Relaxed point defects in KEr2CuSe4 (Cmcm)

Each is one defect in a periodic cell, named by the atoms that it adds and removes. Nearby atoms may have rearranged, and its site needn't be the most stable one. Unless it was free, the lattice is the bulk crystal's, which may come from another functional.

Cu in place of one Se atom (Cu11Er20K10Se39, charge +2, atomic moments summing to 0.6 μB), relaxed in r2SCAN:
80
Lattice="-10.1678 -6.9288 0 10.1678 -6.9288 0 0 0 14.1982" pbc="T T T"
Se -2.043 -6.803 0.028
Se 2.046 -6.803 0.03
Se 0 -13.801 0.064
Se -6.111 -6.849 0.061
Se 6.109 -6.85 0.059
Er 0 -8.633 0.437
Er -4.071 -8.697 0.927
Er 4.072 -8.699 0.924
Er -2.037 -1.835 0.93
Er 2.036 -1.835 0.931
Se -1.894 -10.404 1.61
Se 1.89 -10.405 1.604
Se -4.104 -3.625 1.564
Se -0.002 -3.648 1.565
Se 4.102 -3.625 1.566
Cu 0.001 -9.421 3.088
K -1.988 -5.405 3.522
K 1.989 -5.405 3.521
K -6.158 -5.325 3.499
K 6.157 -5.326 3.503
Cu -6.109 -9.158 3.554
Cu -2.299 -9.161 3.649
Cu 2.302 -9.169 3.647
Cu 6.111 -9.161 3.555
Se -8.126 -7.844 3.562
Se 8.126 -7.844 3.562
Se -4.125 -7.737 3.581
Se 4.126 -7.74 3.578
Cu -0.001 -2.245 3.558
K -0.001 -12.451 3.698
Se -1.996 -10.564 5.536
Se 1.998 -10.567 5.536
Se -4.081 -3.683 5.51
Se 0 -3.701 5.518
Se 4.084 -3.681 5.511
Er -4.09 -8.779 6.219
Er 4.094 -8.779 6.218
Er -2.031 -1.887 6.181
Er 2.035 -1.888 6.181
Er 0.001 -8.802 6.357
Se -6.104 -6.938 7.119
Se -2.013 -6.92 7.066
Se 2.014 -6.919 7.064
Se 6.103 -6.936 7.116
Se 0.001 -0.01 7.093
Er -2.048 -12.046 8.03
Er 2.047 -12.043 8.031
Er -4.068 -5.051 8.018
Er 4.068 -5.053 8.019
Er -0.003 -5.038 8.031
Se -4.047 -10.194 8.666
Se -0.001 -10.213 8.683
Se 4.048 -10.193 8.666
Se 2.039 -3.25 8.663
Se -2.04 -3.247 8.664
Cu 0 -11.719 10.589
K -6.072 -8.481 10.612
K 6.073 -8.48 10.614
K -2.049 -8.434 10.573
K 2.05 -8.435 10.573
K 0.001 -1.542 10.603
Se -8.109 -6.033 10.671
Se -4.082 -5.984 10.664
Se -0.001 -5.981 10.668
Se 4.082 -5.983 10.666
Se 8.109 -6.032 10.671
Cu -6.115 -4.65 10.677
Cu -2.045 -4.656 10.659
Cu 2.044 -4.657 10.66
Cu 6.115 -4.648 10.679
Se 0.001 -10.207 12.484
Se -2.055 -3.173 12.613
Se 2.059 -3.174 12.614
Se -3.999 -10.128 12.658
Se 4.004 -10.132 12.656
Er 0.001 -4.925 13.241
Er -2.03 -12.014 13.28
Er 2.03 -12.012 13.278
Er -4.091 -4.98 13.264
Er 4.095 -4.977 13.264
